Relaxed structures from a DFT study of CH2C(CH2)N adsorbed on Al-terminated θ-CuAl2(001)

They can include metastable forms and reference structures, such as a clean host or a free molecule. Learned potentials proposed many of the starting structures, and made any amorphous part.

A slab (Al64C3Cu24H4N), relaxed in rev-vdW-DF2 with the first 48 atoms held:
96
Lattice="12.0884 0 0 0 12.0884 0 0 0 22.5" pbc="T T F"
Al 3.979 0.957 6
Al 10.023 0.957 6
Al 0.957 2.065 6
Al 7.001 2.065 6
Al 5.088 3.979 6
Al 11.132 3.979 6
Al 2.065 5.088 6
Al 8.11 5.088 6
Al 3.979 7.001 6
Al 10.023 7.001 6
Al 0.957 8.11 6
Al 7.001 8.11 6
Al 5.088 10.023 6
Al 11.132 10.023 6
Al 2.065 11.132 6
Al 8.11 11.132 6
Cu 0 0 7.218
Cu 6.044 0 7.218
Cu 3.022 3.022 7.218
Cu 9.066 3.022 7.218
Cu 0 6.044 7.218
Cu 6.044 6.044 7.218
Cu 3.022 9.066 7.218
Cu 9.066 9.066 7.218
Al 2.065 0.957 8.435
Al 8.11 0.957 8.435
Al 5.088 2.065 8.435
Al 11.132 2.065 8.435
Al 0.957 3.979 8.435
Al 7.001 3.979 8.435
Al 3.979 5.088 8.435
Al 10.023 5.088 8.435
Al 2.065 7.001 8.435
Al 8.11 7.001 8.435
Al 5.088 8.11 8.435
Al 11.132 8.11 8.435
Al 0.957 10.023 8.435
Al 7.001 10.023 8.435
Al 3.979 11.132 8.435
Al 10.023 11.132 8.435
Cu 0 0 9.653
Cu 6.044 0 9.653
Cu 3.022 3.022 9.653
Cu 9.066 3.022 9.653
Cu 0 6.044 9.653
Cu 6.044 6.044 9.653
Cu 3.022 9.066 9.653
Cu 9.066 9.066 9.653
Al 10.021 0.937 10.838
Al 3.984 0.952 10.805
Al 0.919 2.063 10.769
Al 6.999 2.069 10.795
Al 5.081 3.988 10.792
Al 11.102 3.953 10.786
Al 8.124 5.11 10.788
Al 3.963 7 10.844
Al 10.01 7.001 10.816
Al 0.968 8.093 10.822
Al 7.007 8.165 10.79
Al 11.151 10.004 10.753
Al 5.117 10.051 10.804
Al 2.111 11.145 10.78
Al 2.046 5.089 10.875
Al 8.116 11.146 10.914
Cu 2.887 3.047 12.144
Cu 6.01 6.141 12.104
Cu 3.084 9.051 12.128
Cu 9.097 9.125 12.137
Cu 0.048 12.058 12.059
Cu 6.102 0.058 12.178
Cu 9.038 2.964 12.163
Cu 12.078 5.955 12.169
Al 2.118 0.887 13.089
Al 4.962 2.216 13.065
Al 0.495 3.546 13.083
Al 6.927 4.146 13.079
Al 3.948 5.122 13.123
Al 9.913 5.148 13.087
Al 2.091 6.965 13.139
Al 8.087 7.057 13.123
Al 11.214 8.079 13.088
Al 5.335 8.379 13.053
Al 1.043 9.981 13.081
Al 4.018 11.131 13.142
Al 10.497 10.75 13.334
Al 10.726 1.529 13.479
Al 7.506 1.585 13.529
Al 7.215 10.238 13.479
N 9.956 0.039 14.488
C 8.784 12.06 15.145
C 8.082 10.785 15.31
C 8.073 1.199 15.458
H 8.764 9.944 15.509
H 8.723 2.044 15.72
H 7.221 1.096 16.138
H 7.29 10.823 16.07

A slab (Al64C3Cu24H4N), relaxed in rev-vdW-DF2 with the first 48 atoms held:
96
Lattice="12.0884 0 0 0 12.0884 0 0 0 22.5" pbc="T T F"
Al 3.979 0.957 6
Al 10.023 0.957 6
Al 0.957 2.065 6
Al 7.001 2.065 6
Al 5.088 3.979 6
Al 11.132 3.979 6
Al 2.065 5.088 6
Al 8.11 5.088 6
Al 3.979 7.001 6
Al 10.023 7.001 6
Al 0.957 8.11 6
Al 7.001 8.11 6
Al 5.088 10.023 6
Al 11.132 10.023 6
Al 2.065 11.132 6
Al 8.11 11.132 6
Cu 0 0 7.218
Cu 6.044 0 7.218
Cu 3.022 3.022 7.218
Cu 9.066 3.022 7.218
Cu 0 6.044 7.218
Cu 6.044 6.044 7.218
Cu 3.022 9.066 7.218
Cu 9.066 9.066 7.218
Al 2.065 0.957 8.435
Al 8.11 0.957 8.435
Al 5.088 2.065 8.435
Al 11.132 2.065 8.435
Al 0.957 3.979 8.435
Al 7.001 3.979 8.435
Al 3.979 5.088 8.435
Al 10.023 5.088 8.435
Al 2.065 7.001 8.435
Al 8.11 7.001 8.435
Al 5.088 8.11 8.435
Al 11.132 8.11 8.435
Al 0.957 10.023 8.435
Al 7.001 10.023 8.435
Al 3.979 11.132 8.435
Al 10.023 11.132 8.435
Cu 0 0 9.653
Cu 6.044 0 9.653
Cu 3.022 3.022 9.653
Cu 9.066 3.022 9.653
Cu 0 6.044 9.653
Cu 6.044 6.044 9.653
Cu 3.022 9.066 9.653
Cu 9.066 9.066 9.653
Al 3.959 0.963 10.816
Al 10.023 0.953 10.769
Al 6.976 2.084 10.805
Al 11.162 3.945 10.831
Al 5.073 3.959 10.814
Al 8.123 5.106 10.815
Al 3.939 6.967 10.788
Al 10.022 7.001 10.824
Al 0.946 8.122 10.809
Al 6.981 8.132 10.814
Al 5.087 10.031 10.835
Al 11.154 10.022 10.811
Al 8.12 11.149 10.827
Al 2.081 11.164 10.81
Al 0.963 2.056 10.935
Al 2.021 5.041 10.88
Cu 0.036 0.019 12.128
Cu 6.05 0.006 12.126
Cu 9.057 3.047 12.104
Cu 0.003 6.049 12.138
Cu 6.052 6.041 12.109
Cu 3.038 9.084 12.102
Cu 9.07 9.087 12.13
Cu 2.949 3.02 12.168
Al 8.133 0.95 13.087
Al 5.052 2.068 13.129
Al 6.923 3.923 13.079
Al 3.967 5.138 13.088
Al 9.989 5.133 13.096
Al 2.123 7.024 13.09
Al 8.14 6.983 13.098
Al 5.099 8.111 13.096
Al 11.174 8.175 13.098
Al 0.967 10.011 13.101
Al 6.946 9.971 13.094
Al 3.891 11.236 13.063
Al 10.013 11.177 13.092
Al 10.93 1.914 13.178
Al 2.048 0.982 13.432
Al 1.048 4.258 13.479
N 11.866 3 14.321
C 0.813 2.752 15.173
H 0.561 0.645 15.446
C 1.337 1.42 15.367
C 1.562 3.957 15.484
H 0.946 4.752 15.925
H 2.543 3.853 15.954
H 2.105 1.32 16.143
